Relaxed surfaces of HfReSi2 (Pbam)

Miller indices refer to the conventional cell with roughly a = 9.2 Å, b = 10.1 Å, c = 8.1 Å. A slab's termination, or an adsorbate's site, needn't be the most stable one. Unless it was free, the lattice is the bulk crystal's, which may come from another functional.

A (110) slab (24 Hf, 24 Re and 48 Si atoms), relaxed in RPBE:
96
Lattice="8.1462 0 0 0 13.6959 0 0 0 27.5749" pbc="T T F"
Si 0 2.429 7.378
Si 4.073 1.995 7.705
Si 0 9.589 7.768
Si 2.795 6.56 7.967
Si 5.351 6.56 7.967
Hf 2.046 11.432 7.951
Hf 6.1 11.432 7.951
Re 1.855 0.992 8.124
Re 6.291 0.992 8.124
Hf 0 6.513 8.163
Si 4.073 9.522 8.185
Si 4.073 13.279 8.446
Hf 2.064 3.849 8.572
Hf 6.082 3.849 8.572
Si 0 13.002 8.789
Re 1.937 8.74 9.064
Re 6.209 8.74 9.064
Si 0 4.628 10.221
Si 4.073 4.81 10.199
Hf 0 1.766 10.289
Si 2.889 1.764 10.306
Si 5.257 1.764 10.306
Si 4.073 7.747 10.332
Re 1.988 6.256 10.416
Re 6.159 6.256 10.416
Hf 0 10.702 10.437
Re 2.061 13.062 10.36
Re 6.085 13.062 10.36
Si 2.883 10.655 10.466
Si 5.264 10.655 10.466
Si 0 7.837 10.6
Re 2.042 3.756 11.608
Re 6.104 3.756 11.608
Si 0 13.131 11.901
Si 4.073 13.074 11.958
Hf 2.076 8.627 12.209
Hf 6.07 8.627 12.209
Si 4.073 3.067 12.747
Re 2.027 11.609 12.714
Re 6.119 11.609 12.714
Si 0 3.113 12.773
Hf 0 5.93 12.788
Si 2.883 5.914 12.762
Si 5.263 5.914 12.762
Hf 2.014 1.001 12.924
Hf 6.133 1.001 12.924
Si 0 10.38 13.26
Si 4.073 10.445 13.351
Si 4.073 8.195 14.224
Si 0 8.261 14.315
Hf 2.014 3.943 14.651
Hf 6.133 3.943 14.651
Si 0 1.831 14.802
Si 4.073 1.878 14.828
Hf 0 12.711 14.787
Si 2.883 12.726 14.813
Si 5.263 12.726 14.813
Re 2.027 7.032 14.861
Re 6.119 7.032 14.861
Hf 2.076 10.013 15.365
Hf 6.07 10.013 15.365
Si 4.073 5.567 15.617
Si 0 5.51 15.674
Re 2.042 1.188 15.967
Re 6.104 1.188 15.967
Si 0 10.804 16.975
Hf 0 7.939 17.138
Si 2.883 7.985 17.109
Si 5.264 7.985 17.109
Re 2.061 5.578 17.215
Re 6.085 5.578 17.215
Si 4.073 10.894 17.243
Re 1.988 12.385 17.159
Re 6.159 12.385 17.159
Hf 0 3.178 17.286
Si 2.889 3.18 17.269
Si 5.257 3.18 17.269
Si 4.073 0.135 17.376
Si 0 0.317 17.354
Re 1.937 9.901 18.511
Re 6.209 9.901 18.511
Si 0 5.638 18.786
Hf 2.064 1.096 19.003
Hf 6.082 1.096 19.003
Si 4.073 5.361 19.129
Si 4.073 9.119 19.39
Hf 0 12.128 19.412
Re 1.855 3.953 19.451
Re 6.291 3.953 19.451
Hf 2.046 7.208 19.624
Hf 6.1 7.208 19.624
Si 2.795 12.08 19.608
Si 5.351 12.08 19.608
Si 0 9.052 19.807
Si 4.073 2.95 19.87
Si 0 2.516 20.197

A (110) slab with N added as an adsorbate (24 Hf, 1 N, 24 Re and 48 Si atoms), relaxed in RPBE with the first 65 atoms held:
97
Lattice="8.1462 0 0 0 13.6959 0 0 0 27.5749" pbc="T T F"
Si 0 2.429 6.128
Si 4.073 1.995 6.455
Si 0 9.589 6.518
Si 2.795 6.56 6.717
Si 5.351 6.56 6.717
Hf 2.046 11.432 6.701
Hf 6.1 11.432 6.701
Re 1.855 0.992 6.874
Re 6.291 0.992 6.874
Hf 0 6.513 6.913
Si 4.073 9.522 6.935
Si 4.073 13.279 7.196
Hf 2.064 3.849 7.322
Hf 6.082 3.849 7.322
Si 0 13.002 7.539
Re 1.937 8.74 7.814
Re 6.209 8.74 7.814
Si 4.073 4.81 8.949
Hf 0 1.766 9.039
Si 0 4.628 8.971
Si 2.889 1.764 9.056
Si 5.257 1.764 9.056
Si 4.073 7.747 9.082
Re 2.061 13.062 9.11
Re 6.085 13.062 9.11
Re 1.988 6.256 9.166
Re 6.159 6.256 9.166
Hf 0 10.702 9.187
Si 2.883 10.655 9.216
Si 5.264 10.655 9.216
Si 0 7.837 9.35
Re 2.042 3.756 10.358
Re 6.104 3.756 10.358
Si 0 13.131 10.651
Si 4.073 13.074 10.708
Hf 2.076 8.627 10.959
Hf 6.07 8.627 10.959
Si 0 3.113 11.523
Si 4.073 3.067 11.497
Hf 0 5.93 11.538
Si 2.883 5.914 11.512
Si 5.263 5.914 11.512
Re 2.027 11.609 11.464
Re 6.119 11.609 11.464
Hf 2.014 1.001 11.674
Hf 6.133 1.001 11.674
Si 0 10.38 12.01
Si 4.073 10.445 12.101
Si 4.073 8.195 12.974
Si 0 8.261 13.065
Hf 2.014 3.943 13.401
Hf 6.133 3.943 13.401
Hf 0 12.711 13.537
Si 0 1.831 13.552
Si 4.073 1.878 13.578
Re 2.027 7.032 13.611
Re 6.119 7.032 13.611
Si 2.883 12.726 13.563
Si 5.263 12.726 13.563
Hf 2.076 10.013 14.115
Hf 6.07 10.013 14.115
Si 0 5.51 14.424
Si 4.073 5.567 14.367
Re 2.042 1.188 14.717
Re 6.104 1.188 14.717
Si 0 10.791 15.74
Si 2.881 7.981 15.844
Si 5.265 7.981 15.844
Hf 0 7.946 15.893
Re 1.989 12.374 15.91
Re 6.158 12.374 15.91
Hf 0 3.159 16.018
Si 2.893 3.164 16.02
Si 5.253 3.164 16.02
Re 2.073 5.579 15.982
Re 6.073 5.579 15.982
Si 4.073 10.904 15.95
Si 0 0.305 16.096
Si 4.073 0.145 16.154
Re 1.987 9.88 17.284
Re 6.159 9.88 17.284
Si 0 5.613 17.471
Hf 2.012 1.084 17.766
Hf 6.134 1.084 17.766
Si 4.073 5.463 17.794
Si 4.073 9.021 18.13
Re 1.897 4.002 18.189
Re 6.249 4.002 18.189
Hf 0 12.12 18.162
Hf 1.946 7.228 18.419
Hf 6.2 7.228 18.419
Si 2.8 12.087 18.352
Si 5.346 12.087 18.352
Si 4.073 2.969 18.588
Si 0 9.135 18.561
N 4.073 7.185 18.769
Si 0 2.604 18.918

A (110) slab with N added as an adsorbate (24 Hf, 1 N, 24 Re and 48 Si atoms), relaxed in RPBE with the first 65 atoms held:
97
Lattice="8.1462 0 0 0 13.6959 0 0 0 27.5749" pbc="T T F"
Si 0 2.429 6.128
Si 4.073 1.995 6.455
Si 0 9.589 6.518
Si 2.795 6.56 6.717
Si 5.351 6.56 6.717
Hf 2.046 11.432 6.701
Hf 6.1 11.432 6.701
Re 1.855 0.992 6.874
Re 6.291 0.992 6.874
Hf 0 6.513 6.913
Si 4.073 9.522 6.935
Si 4.073 13.279 7.196
Hf 2.064 3.849 7.322
Hf 6.082 3.849 7.322
Si 0 13.002 7.539
Re 1.937 8.74 7.814
Re 6.209 8.74 7.814
Si 4.073 4.81 8.949
Hf 0 1.766 9.039
Si 0 4.628 8.971
Si 2.889 1.764 9.056
Si 5.257 1.764 9.056
Si 4.073 7.747 9.082
Re 2.061 13.062 9.11
Re 6.085 13.062 9.11
Re 1.988 6.256 9.166
Re 6.159 6.256 9.166
Hf 0 10.702 9.187
Si 2.883 10.655 9.216
Si 5.264 10.655 9.216
Si 0 7.837 9.35
Re 2.042 3.756 10.358
Re 6.104 3.756 10.358
Si 0 13.131 10.651
Si 4.073 13.074 10.708
Hf 2.076 8.627 10.959
Hf 6.07 8.627 10.959
Si 0 3.113 11.523
Si 4.073 3.067 11.497
Hf 0 5.93 11.538
Si 2.883 5.914 11.512
Si 5.263 5.914 11.512
Re 2.027 11.609 11.464
Re 6.119 11.609 11.464
Hf 2.014 1.001 11.674
Hf 6.133 1.001 11.674
Si 0 10.38 12.01
Si 4.073 10.445 12.101
Si 4.073 8.195 12.974
Si 0 8.261 13.065
Hf 2.014 3.943 13.401
Hf 6.133 3.943 13.401
Hf 0 12.711 13.537
Si 0 1.831 13.552
Si 4.073 1.878 13.578
Re 2.027 7.032 13.611
Re 6.119 7.032 13.611
Si 2.883 12.726 13.563
Si 5.263 12.726 13.563
Hf 2.076 10.013 14.115
Hf 6.07 10.013 14.115
Si 0 5.51 14.424
Si 4.073 5.567 14.367
Re 2.042 1.188 14.717
Re 6.104 1.188 14.717
Si 0 10.838 15.77
Hf 0 7.936 15.892
Si 2.884 7.991 15.86
Si 5.262 7.991 15.86
Re 1.999 12.394 15.923
Re 6.147 12.395 15.923
Si 0 0.283 15.975
Hf 0 3.186 16.013
Si 2.884 3.181 16.033
Si 5.262 3.181 16.033
Re 2.049 5.589 15.973
Re 6.098 5.589 15.973
Si 4.073 10.905 15.992
Si 4.073 0.177 16.159
Re 1.934 9.901 17.26
Re 6.212 9.901 17.26
Si 0 5.606 17.588
Hf 1.948 1.065 17.787
Hf 6.198 1.065 17.787
Si 4.073 5.355 17.891
Si 4.073 9.144 18.135
Re 1.891 3.899 18.22
Re 6.255 3.899 18.22
Hf 0.001 12.32 18.286
Hf 2.046 7.2 18.373
Hf 6.1 7.2 18.373
Si 2.808 12.061 18.357
Si 5.341 12.062 18.358
Si 0 9.066 18.554
Si 4.073 2.93 18.658
N 0 0.722 18.899
Si 0 2.552 19.031

A (110) slab with N added as an adsorbate (24 Hf, 1 N, 24 Re and 48 Si atoms), relaxed in RPBE with the first 65 atoms held:
97
Lattice="8.1462 0 0 0 13.6959 0 0 0 27.5749" pbc="T T F"
Si 0 2.429 6.128
Si 4.073 1.995 6.455
Si 0 9.589 6.518
Si 2.795 6.56 6.717
Si 5.351 6.56 6.717
Hf 2.046 11.432 6.701
Hf 6.1 11.432 6.701
Re 1.855 0.992 6.874
Re 6.291 0.992 6.874
Hf 0 6.513 6.913
Si 4.073 9.522 6.935
Si 4.073 13.279 7.196
Hf 2.064 3.849 7.322
Hf 6.082 3.849 7.322
Si 0 13.002 7.539
Re 1.937 8.74 7.814
Re 6.209 8.74 7.814
Si 4.073 4.81 8.949
Hf 0 1.766 9.039
Si 0 4.628 8.971
Si 2.889 1.764 9.056
Si 5.257 1.764 9.056
Si 4.073 7.747 9.082
Re 2.061 13.062 9.11
Re 6.085 13.062 9.11
Re 1.988 6.256 9.166
Re 6.159 6.256 9.166
Hf 0 10.702 9.187
Si 2.883 10.655 9.216
Si 5.264 10.655 9.216
Si 0 7.837 9.35
Re 2.042 3.756 10.358
Re 6.104 3.756 10.358
Si 0 13.131 10.651
Si 4.073 13.074 10.708
Hf 2.076 8.627 10.959
Hf 6.07 8.627 10.959
Si 0 3.113 11.523
Si 4.073 3.067 11.497
Hf 0 5.93 11.538
Si 2.883 5.914 11.512
Si 5.263 5.914 11.512
Re 2.027 11.609 11.464
Re 6.119 11.609 11.464
Hf 2.014 1.001 11.674
Hf 6.133 1.001 11.674
Si 0 10.38 12.01
Si 4.073 10.445 12.101
Si 4.073 8.195 12.974
Si 0 8.261 13.065
Hf 2.014 3.943 13.401
Hf 6.133 3.943 13.401
Hf 0 12.711 13.537
Si 0 1.831 13.552
Si 4.073 1.878 13.578
Re 2.027 7.032 13.611
Re 6.119 7.032 13.611
Si 2.883 12.726 13.563
Si 5.263 12.726 13.563
Hf 2.076 10.013 14.115
Hf 6.07 10.013 14.115
Si 0 5.51 14.424
Si 4.073 5.567 14.367
Re 2.042 1.188 14.717
Re 6.104 1.188 14.717
Si 0 10.797 15.725
Si 2.884 7.982 15.848
Si 5.262 7.982 15.848
Hf 0 7.938 15.897
Si 4.073 10.897 15.942
Re 1.983 12.382 15.909
Re 6.164 12.382 15.909
Hf 0 3.174 16.047
Si 2.883 3.161 16.016
Si 5.263 3.161 16.016
Re 2.057 5.58 15.995
Re 6.089 5.58 15.995
Si 4.073 0.127 16.124
Si 0 0.315 16.1
Re 1.976 9.893 17.265
Re 6.17 9.893 17.265
Si 4.073 5.188 17.547
Si 0 5.626 17.536
Hf 2.057 1.081 17.758
Hf 6.089 1.081 17.758
Re 1.852 3.901 18.219
Re 6.294 3.901 18.219
Si 4.073 9.182 18.23
Hf 0 12.116 18.154
Hf 2.067 7.258 18.433
Hf 6.079 7.258 18.433
Si 2.799 12.077 18.354
Si 5.348 12.077 18.354
Si 0 9.095 18.556
Si 4.073 2.938 18.679
Si 0 2.486 18.982
N 4.073 7.521 19.013

A (110) slab with O added as an adsorbate (24 Hf, 1 O, 24 Re and 48 Si atoms), relaxed in RPBE with the first 65 atoms held:
97
Lattice="8.1462 0 0 0 13.6959 0 0 0 27.5749" pbc="T T F"
Si 0 2.429 6.128
Si 4.073 1.995 6.455
Si 0 9.589 6.518
Si 2.795 6.56 6.717
Si 5.351 6.56 6.717
Hf 2.046 11.432 6.701
Hf 6.1 11.432 6.701
Re 1.855 0.992 6.874
Re 6.291 0.992 6.874
Hf 0 6.513 6.913
Si 4.073 9.522 6.935
Si 4.073 13.279 7.196
Hf 2.064 3.849 7.322
Hf 6.082 3.849 7.322
Si 0 13.002 7.539
Re 1.937 8.74 7.814
Re 6.209 8.74 7.814
Si 4.073 4.81 8.949
Hf 0 1.766 9.039
Si 0 4.628 8.971
Si 2.889 1.764 9.056
Si 5.257 1.764 9.056
Si 4.073 7.747 9.082
Re 2.061 13.062 9.11
Re 6.085 13.062 9.11
Re 1.988 6.256 9.166
Re 6.159 6.256 9.166
Hf 0 10.702 9.187
Si 2.883 10.655 9.216
Si 5.264 10.655 9.216
Si 0 7.837 9.35
Re 2.042 3.756 10.358
Re 6.104 3.756 10.358
Si 0 13.131 10.651
Si 4.073 13.074 10.708
Hf 2.076 8.627 10.959
Hf 6.07 8.627 10.959
Si 0 3.113 11.523
Si 4.073 3.067 11.497
Hf 0 5.93 11.538
Si 2.883 5.914 11.512
Si 5.263 5.914 11.512
Re 2.027 11.609 11.464
Re 6.119 11.609 11.464
Hf 2.014 1.001 11.674
Hf 6.133 1.001 11.674
Si 0 10.38 12.01
Si 4.073 10.445 12.101
Si 4.073 8.195 12.974
Si 0 8.261 13.065
Hf 2.014 3.943 13.401
Hf 6.133 3.943 13.401
Hf 0 12.711 13.537
Si 0 1.831 13.552
Si 4.073 1.878 13.578
Re 2.027 7.032 13.611
Re 6.119 7.032 13.611
Si 2.883 12.726 13.563
Si 5.263 12.726 13.563
Hf 2.076 10.013 14.115
Hf 6.07 10.013 14.115
Si 0 5.51 14.424
Si 4.073 5.567 14.367
Re 2.042 1.188 14.717
Re 6.104 1.188 14.717
Si 0.001 10.838 15.732
Hf 8.138 7.945 15.886
Si 2.883 7.984 15.858
Si 5.261 7.987 15.863
Si 4.081 10.853 15.903
Re 2.014 12.393 15.902
Re 6.131 12.397 15.919
Hf 0.007 3.182 16.023
Si 2.884 3.184 16.022
Si 5.252 3.18 16.012
Re 2.057 5.591 15.958
Re 6.095 5.585 15.959
Si 0.012 0.298 16.112
Si 4.061 0.197 16.168
Re 1.927 9.901 17.267
Re 6.201 9.909 17.26
Si 0 5.652 17.544
Hf 2.004 1.08 17.836
Hf 6.131 1.11 17.76
Si 4.055 5.39 17.884
Si 4.073 9.127 18.124
Re 1.869 3.975 18.188
Re 6.245 4.007 18.177
Si 2.953 11.983 18.235
Hf 0.096 12.159 18.208
Hf 2.033 7.215 18.378
Hf 6.106 7.217 18.38
Si 5.435 12.1 18.392
Si 4.065 2.958 18.612
Si 8.135 9.064 18.56
Si 8.117 2.605 18.931
O 1.849 13.024 19.169

A (110) slab with O added as an adsorbate (24 Hf, 1 O, 24 Re and 48 Si atoms), relaxed in RPBE with the first 65 atoms held:
97
Lattice="8.1462 0 0 0 13.6959 0 0 0 27.5749" pbc="T T F"
Si 0 2.429 6.128
Si 4.073 1.995 6.455
Si 0 9.589 6.518
Si 2.795 6.56 6.717
Si 5.351 6.56 6.717
Hf 2.046 11.432 6.701
Hf 6.1 11.432 6.701
Re 1.855 0.992 6.874
Re 6.291 0.992 6.874
Hf 0 6.513 6.913
Si 4.073 9.522 6.935
Si 4.073 13.279 7.196
Hf 2.064 3.849 7.322
Hf 6.082 3.849 7.322
Si 0 13.002 7.539
Re 1.937 8.74 7.814
Re 6.209 8.74 7.814
Si 4.073 4.81 8.949
Hf 0 1.766 9.039
Si 0 4.628 8.971
Si 2.889 1.764 9.056
Si 5.257 1.764 9.056
Si 4.073 7.747 9.082
Re 2.061 13.062 9.11
Re 6.085 13.062 9.11
Re 1.988 6.256 9.166
Re 6.159 6.256 9.166
Hf 0 10.702 9.187
Si 2.883 10.655 9.216
Si 5.264 10.655 9.216
Si 0 7.837 9.35
Re 2.042 3.756 10.358
Re 6.104 3.756 10.358
Si 0 13.131 10.651
Si 4.073 13.074 10.708
Hf 2.076 8.627 10.959
Hf 6.07 8.627 10.959
Si 0 3.113 11.523
Si 4.073 3.067 11.497
Hf 0 5.93 11.538
Si 2.883 5.914 11.512
Si 5.263 5.914 11.512
Re 2.027 11.609 11.464
Re 6.119 11.609 11.464
Hf 2.014 1.001 11.674
Hf 6.133 1.001 11.674
Si 0 10.38 12.01
Si 4.073 10.445 12.101
Si 4.073 8.195 12.974
Si 0 8.261 13.065
Hf 2.014 3.943 13.401
Hf 6.133 3.943 13.401
Hf 0 12.711 13.537
Si 0 1.831 13.552
Si 4.073 1.878 13.578
Re 2.027 7.032 13.611
Re 6.119 7.032 13.611
Si 2.883 12.726 13.563
Si 5.263 12.726 13.563
Hf 2.076 10.013 14.115
Hf 6.07 10.013 14.115
Si 0 5.51 14.424
Si 4.073 5.567 14.367
Re 2.042 1.188 14.717
Re 6.104 1.188 14.717
Si 0 10.859 15.725
Hf 0 7.938 15.912
Si 2.883 7.987 15.86
Si 5.263 7.987 15.86
Si 4.073 10.905 15.929
Re 2.022 12.436 15.933
Re 6.124 12.436 15.933
Si 0 0.287 15.989
Hf 0 3.157 16.017
Si 2.885 3.167 16
Si 5.261 3.167 16
Re 1.999 5.605 15.962
Re 6.147 5.605 15.962
Si 4.073 0.301 16.256
Re 1.959 9.914 17.23
Re 6.187 9.914 17.23
Si 4.073 5.747 17.537
Si 0 5.546 17.696
Hf 1.667 1.118 17.931
Hf 6.479 1.118 17.93
Si 4.073 9.162 18.14
Re 2.191 4.091 18.174
Re 5.956 4.091 18.173
Hf 0.001 12.146 18.227
Si 2.83 12.106 18.33
Si 5.318 12.107 18.33
Hf 1.943 7.297 18.397
Hf 6.203 7.297 18.397
Si 4.073 2.542 18.535
Si 0 9.166 18.554
Si 0 3.327 18.844
O 0 0.331 19.065
